Relaxed crystal structures

NaNbF6 (C2/m), relaxed in r2SCAN+U:
{"group": "C2/m", "cell": {"a": 10.027, "b": 5.916, "c": 5.78, "beta": 125.17}, "sites": [["Na", "2a", 0, 0, 0], ["Nb", "2d", 0, 0.5, 0.5], ["F", "4i", 0.2729, 0, 0.2038], ["F", "8j", 0.0345, 0.2724, 0.3068]]}

NaMo2F7 (Fm-3m), relaxed in r2SCAN+U:
{"group": "Fm-3m", "cell": {"a": 8.199}, "sites": [["Na", "4a", 0, 0, 0], ["F", "4b", 0.5, 0.5, 0.5], ["Mo", "8c", 0.25, 0.25, 0.25], ["F", "24d", 0, 0.25, 0.25]]}

NaMo2F7 (Fm-3m), relaxed in HSE06:
{"group": "Fm-3m", "cell": {"a": 8.152}, "sites": [["Na", "4a", 0, 0, 0], ["F", "4b", 0.5, 0.5, 0.5], ["Mo", "8c", 0.25, 0.25, 0.25], ["F", "24d", 0, 0.25, 0.25]]}

KNaMo2F6 (I4/mmm), relaxed in r2SCAN+U:
{"group": "I4/mmm", "cell": {"a": 5.927, "c": 10.27}, "sites": [["K", "2a", 0, 0, 0], ["Na", "2b", 0, 0, 0.5], ["Mo", "4d", 0, 0.5, 0.25], ["F", "4c", 0, 0.5, 0], ["F", "8f", 0.25, 0.25, 0.25]]}

NaMo2F6 (Cmme), relaxed in r2SCAN+U:
{"group": "Cmme", "cell": {"a": 8.601, "b": 8.755, "c": 8.323}, "sites": [["Na", "4g", 0, 0.25, 0.1598], ["Mo", "4a", 0.25, 0, 0], ["Mo", "4b", 0.25, 0, 0.5], ["F", "4c", 0, 0, 0], ["F", "4d", 0, 0, 0.5], ["F", "4e", 0.25, 0.25, 0], ["F", "4f", 0.25, 0.25, 0.5], ["F", "8l", 0.25, 0, 0.2499]]}

Na2MoF6 (C2/m), relaxed in r2SCAN+U:
{"group": "C2/m", "cell": {"a": 10.695, "b": 6.253, "c": 5.773, "beta": 117.21}, "sites": [["Na", "4i", 0.2501, 0, 0.6358], ["Mo", "2a", 0, 0, 0], ["F", "4i", 0.1382, 0, 0.8718], ["F", "8j", 0.1155, 0.2097, 0.2721]]}
